Relaxed structures: amorphous Si83La17 oxide

A learned potential made each cell by melting and quenching, and set its density. DFT then relaxed only the atoms.

A cell of the glass (La4O52Si23), relaxed in r2SCAN:
79
Lattice="10.6261 0 0 0 10.6261 0 0 0 10.6261" pbc="T T T"
O 7.439 5.208 0.068
Si 8.67 10.176 0.067
Si 3.755 5.954 0.236
O 4.594 4.605 0.428
O 9.308 8.717 0.35
O 5.985 2.384 0.654
Si 4.557 3.044 0.826
O 0.143 3.056 0.838
Si 9.982 7.417 0.99
O 7.738 10.614 1.28
Si 7.862 5.351 1.57
O 3.667 6.609 1.721
O 8.953 6.518 1.84
O 8.47 3.843 2.038
O 0.567 7.806 2.013
Si 10.029 3.42 2.223
La 7.038 1.646 2.55
O 4.261 2.873 2.469
O 0.745 10.374 2.504
O 6.782 5.647 2.761
O 2.925 8.806 2.796
Si 1.308 8.905 2.918
O 9.913 1.966 2.99
Si 3.865 7.509 3.049
O 1.972 1.915 3.135
O 0.09 4.555 3.11
O 5.449 7.849 3.254
Si 0.621 1.096 3.386
Si 3.131 2.928 3.639
O 2.531 4.428 3.787
Si 6.499 6.765 3.896
Si 1.032 4.554 4.451
O 3.439 6.881 4.521
O 7.779 7.503 4.539
O 1.035 8.748 4.521
O 6.546 1.422 4.792
O 0.4 0.663 4.93
O 3.684 2.474 5.105
O 5.776 5.998 5.136
O 0.773 3.25 5.317
O 9.281 9.479 5.314
O 0.754 5.833 5.399
Si 0.234 9.757 5.506
Si 4.296 6.219 5.747
Si 8.478 8.175 5.839
O 3.771 4.811 6.321
Si 6.649 1.709 6.355
Si 4.012 3.221 6.523
O 9.515 7.193 6.572
O 8.057 2.338 6.82
Si 10.541 5.961 6.808
O 5.562 2.884 6.887
O 7.448 8.73 6.924
La 10.335 2.293 7
O 0.767 9.863 6.992
O 4.288 7.232 7.061
O 6.298 0.412 7.31
O 9.719 4.66 7.251
O 3.061 2.811 7.777
O 1.001 6.373 7.971
La 2.694 9.106 8.008
O 6.496 6.185 8.065
Si 6.853 9.721 8.055
Si 5.348 7.192 8.404
La 7.626 4.276 8.609
O 5.602 8.812 8.604
O 3.271 0.421 8.81
Si 2.786 1.889 9.121
O 1.135 1.971 9.241
O 9.342 2.774 9.245
O 7.897 10.09 9.235
Si 1.227 6.647 9.576
O 4.488 6.882 9.747
O 1.774 8.137 9.73
Si 10.418 2.093 10.192
O 2.3 5.603 10.231
O 10.475 6.453 10.403
O 3.372 2.425 10.526
O 9.931 0.602 10.575

A cell of the glass (La4O52Si23), relaxed in r2SCAN:
79
Lattice="10.6261 0 0 0 10.6261 0 0 0 10.6261" pbc="T T T"
O 7.631 7.041 0.125
O 4.229 0.386 0.216
O 8.181 4.489 0.168
Si 8.804 5.933 0.415
Si 2.899 1.249 0.692
O 5.887 3.511 1.13
O 5.807 8.936 1.073
Si 4.31 3.905 1.222
Si 7.266 8.158 1.213
O 1.239 6.174 1.317
O 8.442 9.278 1.303
O 1.825 0.41 1.534
O 3.508 2.496 1.614
O 9.372 5.965 1.947
O 3.939 5.049 2.27
Si 0.157 6.57 2.514
O 7.069 7.382 2.613
O 10.111 0.152 2.712
O 10.509 8.178 2.675
Si 9.387 9.358 2.673
Si 0.912 0.92 2.802
O 0.77 2.493 2.836
O 3.943 9.893 2.809
La 6.183 0.123 3.103
La 4.261 7.42 3.213
O 7.066 2.092 3.527
La 2.229 3.988 3.686
O 8.234 9.276 3.808
O 0.824 6.007 3.861
O 1.752 0.371 4.099
Si 7.14 7.848 4.244
Si 3.116 10.139 4.177
O 5.873 8.869 4.382
O 5.383 3.947 4.457
O 6.044 6.476 4.535
O 2.766 8.635 4.663
Si 6.662 2.974 4.774
O 4.215 0.38 5.053
O 3.689 5.839 5.18
Si 5.229 5.326 5.331
O 8.214 7.357 5.339
O 7.847 3.898 5.427
O 2.717 3.049 5.597
O 6.093 1.971 5.946
La 1.607 7.196 6.08
Si 4.978 0.895 6.396
O 5.997 5.013 6.759
Si 7.586 4.52 6.926
Si 8.676 7.393 6.893
O 10.238 7.662 6.98
O 5.851 10.302 6.985
Si 2.934 2.843 7.144
O 3.888 1.522 7.423
O 8.366 5.851 7.414
O 3.004 8.071 7.587
O 7.77 8.551 7.661
O 1.46 2.792 7.83
O 3.701 4.114 7.816
O 8.115 3.277 7.863
Si 7.032 9.941 8.03
O 8.113 0.541 8.165
Si 8.478 1.999 8.802
O 4.552 6.358 8.941
Si 4.546 4.75 9.02
Si 3.328 7.429 8.983
O 10.039 2.1 9.277
Si 0.918 2.729 9.346
O 6.056 4.212 9.252
O 6.177 9.794 9.416
O 2 6.59 9.471
O 2.046 1.82 10.08
O 7.481 2.129 10.101
O 0.927 4.187 10.073
O 10.05 6.277 10.07
O 3.788 8.543 10.095
O 3.771 4.31 10.383
Si 0.947 5.781 10.369
Si 4.944 9.609 10.425
Si 6.893 3.583 10.493

A cell of the glass (La6O53Si22), relaxed in r2SCAN:
81
Lattice="10.7664 0 0 0 10.7664 0 0 0 10.7664" pbc="T T T"
O 0.586 10.539 0.4
Si 7.769 9.949 0.53
O 4.158 0.311 0.617
O 4.228 6.665 0.745
O 3.66 2.96 0.916
O 10.34 8.135 1.148
O 9.9 4 1.249
O 7.351 3.892 1.256
O 7.864 0.583 1.36
O 8.487 6.239 1.513
O 7.823 8.714 1.543
Si 4.061 1.581 1.666
Si 8.601 4.678 1.896
Si 9.012 7.686 2.015
O 5.618 1.83 2.114
La 1.312 3.278 2.08
Si 3.919 7.427 2.176
O 2.344 7.951 2.225
O 5.104 8.479 2.344
Si 6.916 1.01 2.635
O 3.001 1.3 2.821
O 1.174 5.456 2.968
O 3.64 6.374 3.407
Si 1.984 6.742 3.36
O 6.454 10.477 3.43
O 0.318 1.845 3.602
O 7.777 1.962 3.598
O 8.495 4.563 3.554
O 9.303 7.685 3.555
Si 5.542 9.17 3.804
O 4.148 9.627 4.432
Si 8.108 3.258 4.469
La 2.207 10.58 4.511
O 6.414 8.131 4.637
O 1.399 7.588 4.652
Si 0.007 2.033 5.16
O 6.775 3.795 5.268
La 8.068 6.831 5.261
O 9.394 2.924 5.395
O 1.448 2.709 5.703
O 3.993 3.676 5.781
O 10.671 0.599 5.882
Si 0.48 7.414 5.99
O 9.952 8.346 6.128
O 10.667 5.877 6.192
Si 5.537 3.626 6.341
Si 2.604 3.381 6.621
O 2.922 0.105 6.69
O 5.719 2.168 7.009
O 1.514 7.773 7.21
O 1.922 4.689 7.274
O 5.699 4.829 7.383
Si 0.33 5.008 7.545
O 7.417 6.9 7.501
La 9.45 10.238 7.488
O 7.358 0.279 7.78
O 3.087 2.466 7.887
O 10.151 3.815 7.942
Si 3.14 0.853 8.038
Si 6.273 1.314 8.261
Si 6.597 5.849 8.336
O 4.746 0.477 8.766
O 0.312 6.069 8.799
Si 1.27 7.364 8.759
O 10.328 0.988 9.018
O 2.195 0.464 9.28
O 5.318 6.466 9.254
O 7.387 4.908 9.375
O 0.452 8.608 9.42
O 6.633 2.212 9.536
O 2.655 6.944 9.455
La 9.168 3.143 9.861
O 4.204 8.874 9.91
Si 0.825 0.963 10.032
Si 4.133 7.267 9.987
Si 4.869 10.293 10.204
O 9.02 9.713 10.265
O 6.433 10.029 10.4
O 0.822 2.395 10.721
La 5.581 4.037 10.762
Si 10.527 9.22 10.761

A cell of the glass (La4O52Si23), relaxed in r2SCAN:
79
Lattice="10.6261 0 0 0 10.6261 0 0 0 10.6261" pbc="T T T"
O 1.509 3.628 0.042
O 2.138 9.588 0.05
Si 8.55 10.296 0.219
O 3.282 1.792 0.546
Si 1.718 2.097 0.496
O 6.459 2.231 0.523
Si 9.667 6.666 0.458
La 2.731 7.404 0.527
O 10.107 9.97 0.493
O 3.652 4.934 0.789
O 10.314 5.251 0.893
O 6.476 4.797 1.026
O 8.677 3.187 1.521
Si 7.055 3.339 1.538
O 7.566 9.998 1.498
O 9.869 7.613 1.791
O 1.015 1.832 1.939
Si 9.643 4.37 2.08
O 4.505 10.117 2.077
O 8.507 5.352 2.677
O 3.095 6.999 2.9
La 4.11 4.764 2.971
O 7.177 7.679 2.988
Si 7.493 9.308 2.985
O 6.479 3.303 3.052
O 0.065 3.921 3.179
Si 1.135 2.656 3.347
Si 10.057 8.159 3.348
O 2.58 3.366 3.502
O 9.046 9.444 3.524
Si 4.686 10.26 3.645
Si 7.953 6.435 3.711
O 0.993 8.41 3.692
O 6.313 9.954 3.895
Si 2.568 7.987 4.082
O 4.39 1.103 4.319
O 3.584 9.242 4.312
O 9.329 7.055 4.35
O 6.868 5.531 4.546
O 0.638 1.805 4.599
Si 6.885 3.856 4.579
O 8.186 3.25 5.194
O 5.401 3.501 5.207
O 2.566 7.185 5.461
Si 4.716 2.052 5.59
La 10.019 2.325 6.348
O 5.867 1.206 6.361
O 3.475 2.442 6.525
O 2.715 5.044 6.751
Si 2.601 6.638 6.988
O 7.688 10.161 7.252
Si 2.639 3.551 7.41
Si 6.911 0.934 7.52
O 1.101 3.136 7.465
O 1.188 7.274 7.562
O 3.995 7.166 7.656
O 9.177 7.976 7.756
O 8.016 2.054 7.918
O 6.466 8.013 7.962
Si 7.841 8.818 8.172
Si 0.045 7.997 8.424
Si 5.199 7.331 8.737
O 0.404 9.571 8.672
O 3.401 3.631 8.863
O 6.153 1.117 8.977
O 5.821 5.913 9.291
O 7.529 3.851 9.522
O 2.321 5.931 9.538
Si 7.362 2.184 9.642
O 7.964 9.27 9.72
O 10.593 7.341 9.933
O 0.965 1.191 9.983
O 4.651 8.223 9.967
Si 2.764 4.496 10.108
Si 0.769 10.23 10.138
Si 7 5.26 10.171
O 8.507 1.165 10.25
O 8.195 6.362 10.44
La 4.529 0.109 10.617

A cell of the glass (La4O52Si23), relaxed in r2SCAN:
79
Lattice="10.6261 0 0 0 10.6261 0 0 0 10.6261" pbc="T T T"
La 7.903 2.99 0.267
O 8.278 0.723 0.445
O 6.817 7.025 0.448
O 8.724 8.64 0.394
O 4.316 6.413 0.481
Si 9.362 10.197 0.492
O 2.021 7.606 0.557
O 9.068 5.994 0.764
Si 10.522 5.308 1.048
Si 8.207 7.304 1.2
La 4.097 2.979 1.298
Si 3.437 7.489 1.339
O 4.012 9 1.315
O 10.232 3.708 1.385
O 10.302 10.093 1.796
O 4.144 0.958 2.119
O 6.351 2.807 2.279
O 0.446 5.969 2.417
Si 3.68 10.131 2.464
O 8.191 7.482 2.777
O 2.089 10.051 2.84
O 0.581 1.637 2.893
O 8.712 2.247 2.887
Si 10.199 2.879 2.85
O 2.537 3.54 2.889
O 3.318 6.933 2.857
Si 0.605 0.008 3.01
O 6.793 0.4 3.428
Si 7.153 1.986 3.392
O 5.811 6.673 3.361
O 4.535 9.581 3.738
O 10.342 4.016 3.989
Si 0.405 5.509 3.979
Si 7.133 7.292 4.007
Si 4.345 6.461 4.055
Si 2.827 4.132 4.334
O 4.29 4.844 4.308
Si 5.939 10.023 4.369
O 0.008 10.154 4.454
O 1.843 5.404 4.649
O 6.864 8.733 4.652
O 10.25 6.547 4.912
O 7.083 2.406 4.968
O 7.719 6.302 5.142
O 4.218 7.224 5.459
O 2.612 3.159 5.621
O 5.546 0.02 5.804
Si 10.343 0.215 5.897
O 0.506 1.619 5.865
O 8.761 0.575 6.025
Si 9.073 6.63 6.002
Si 7.836 1.891 6.312
Si 1.474 2.647 6.649
O 8.902 8.043 6.714
O 8.714 3.109 6.812
O 0.237 9.96 7.173
O 0.549 3.822 7.297
O 9.214 5.609 7.277
Si 5.807 0.161 7.388
O 6.809 1.44 7.524
La 4.183 7.847 7.559
Si 9.619 4.073 7.733
O 2.188 1.823 7.814
O 6.32 9.37 7.981
O 4.364 0.348 8.079
La 7.918 7.892 8.648
O 2.65 6.71 8.703
Si 0.628 9.623 8.714
Si 3.027 0.912 8.838
O 5.81 6.614 8.824
O 2.16 10.102 8.976
O 0.448 8.024 9.08
O 9.227 3.85 9.258
O 10.193 10.332 9.708
Si 1.515 6.952 9.783
O 3.35 1.719 10.143
O 0.768 5.588 10.345
Si 5.703 6.028 10.35
O 5.997 4.466 10.544

A cell of the glass (La6O53Si22), relaxed in r2SCAN:
81
Lattice="10.7664 0 0 0 10.7664 0 0 0 10.7664" pbc="T T T"
O 8.568 9.346 0.378
Si 7.775 6.309 0.507
Si 2.648 0.815 0.769
O 2.485 7.826 0.999
O 4.23 0.509 1.05
O 0.594 3.129 1.231
O 8.276 4.894 1.178
Si 5.835 0.474 1.259
O 5.018 3.875 1.656
Si 7.774 9.005 1.696
O 7.525 7.354 1.781
O 6.346 9.787 1.79
O 0.439 9.089 2.019
O 1.807 1.142 2.082
O 10.144 0.693 2.295
O 6.271 1.6 2.338
Si 1.473 7.873 2.265
O 0.493 6.582 2.425
Si 0.316 2.05 2.484
Si 8.605 4.17 2.602
O 9.543 2.945 2.744
Si 5.751 3.06 2.8
Si 10.2 10.003 2.925
O 8.707 9.327 2.998
O 7.1 3.943 3.294
O 9.182 5.398 3.579
O 2.322 7.981 3.624
O 4.877 7.148 3.702
Si 10.719 5.946 3.809
O 0.827 2.319 4.059
O 4.836 2.894 4.113
O 1.037 4.869 4.247
La 6.79 6.306 4.321
O -0.001 9.99 4.422
Si 3.678 7.84 4.486
O 10.558 7.02 5.012
O 4.135 9.316 4.991
Si 1.177 3.49 5.105
Si 4.072 2.538 5.48
O 3.589 1.006 5.571
O 2.742 3.45 5.605
O 3.335 7.001 5.871
Si 0.308 10.11 5.98
O 8.094 7.246 6.066
Si 3.415 10.268 6.08
O 1.877 9.809 6.247
O 5.656 5.681 6.306
Si 9.681 7.42 6.31
O 0.323 3.697 6.471
O 10.664 0.714 6.639
O 5.1 2.818 6.679
O 10.172 8.93 6.74
Si 4.383 6.42 6.976
O 7.705 3.715 7.18
O 4.123 10.074 7.531
Si 6.32 2.999 7.706
O 9.963 6.554 7.658
La 9.593 2.21 7.773
O 5.232 7.642 7.754
O 6.793 1.496 8.137
O 3.538 5.643 8.1
La 1.216 5.312 8.183
La 7.396 5.916 8.156
Si 4.906 9.056 8.503
O 5.89 3.952 8.924
O 6.356 9.683 8.867
O 8.744 0.155 8.968
Si 7.159 0.31 9.21
O 0.297 3.233 9.305
O 1.381 8.056 9.4
La 9.905 8.798 9.46
O 4.008 8.689 9.8
O 8.822 6.749 10.118
O 2.063 4.688 10.329
O 6.398 6.16 10.438
Si 2.478 8.714 10.375
O 2.506 2.102 10.503
La 4.439 4.835 10.488
O 6.599 0.83 10.636
Si 1.321 3.259 10.579
O 2.089 10.266 10.706
